Computed properties of CaPd2SnSi (I4mm)

CaPd2SnSi was derived from CaPd2GeSi (I4mm; itself a constructed crystal) by replacing Ge by Sn.

We optimised the atoms and lattice with plane-wave r2SCAN in our DFT code, keeping the symmetry. For comparison we relaxed it with the hybrid HSE06 (our DFT code), PBEsol (our DFT code) and the machine-learned potential MACE-MPA-0.

Computing times, on virtual CPUs of a shared Intel Xeon server
Method | k-points | One run
r2SCAN (our DFT code) | 9×9×9 | 96 s on 1 CPU
r2SCAN (VASP) | 9×9×9 | not given
PBEsol (our DFT code) | 9×9×9 | 58 s on 1 CPU
rMS-RPBEl (VASP) | 9×9×9 | not given
HSE06 (our DFT code) | 9×9×9 | 77 s on 8 CPUs
HISS (our DFT code) | 9×9×9 | 84 s on 8 CPUs
MACE-MPA-0 | n/a | under 1 s on 1 CPU
PBEsol+DMFT (w2dynamics) | 10×10×10 | not given
One run is the wall time to compute the 5-atom cell from scratch, at fixed geometry with those k-points, plus any analysis of its bands, orbitals and charges, which differs between methods. DMFT's k-points and times are for primitive cells, which can have fewer atoms, and one run covers its bands and all the iterations of its loop.

HSE06 tends to make a metal's bands too wide and its moments too large, so a GGA is often nearer to measurement. The density of states is a broadened average over interpolated bands, and can be 20% or more from the value at the Fermi level itself. The k-mesh alone can make changes of about 3% in the density of states, so its trend here is hardly resolved.

data_CaPd2SnSi
_symmetry_space_group_name_H-M 'I4mm'
_symmetry_Int_Tables_number 107
_cell_length_a 4.345
_cell_length_b 4.345
_cell_length_c 10.541
_cell_angle_alpha 90
_cell_angle_beta 90
_cell_angle_gamma 90
loop_
_atom_site_label
_atom_site_fract_x
_atom_site_fract_y
_atom_site_fract_z
Si1 0 0 0.3648
Ca1 0 0 0.9912
Sn1 0 0 0.6169
Pd1 0 0.5 0.2637

Property | r2SCAN | HSE06 | PBEsol | MACE-MPA-0
Formation energy (eV/atom) | −0.729 | −0.791 | −0.745 | −0.719
Volume per atom (Å³) | 19.90 | 19.99 | 19.48 | 20.23
Bulk modulus (GPa) | n/a | n/a | n/a | 79
Density of states within 0.4 eV of E_F (states/eV per atom) | 0.48 | 0.41 | 0.51 | n/a

It has no band gap in r2SCAN. It has none in HSE06 or HISS either. Dynamical mean-field theory (PBEsol+DMFT in w2dynamics; U = 5.1 eV and J = 0.7 eV on Pd d) describes the paramagnet at 600 K. Such results depend on U and J. The paramagnet is a Fermi liquid. It has a mass enhancement of 1.0 and no large unscreened d moment.

At 0 K, PBEsol finds no imaginary vibration at the zone centre.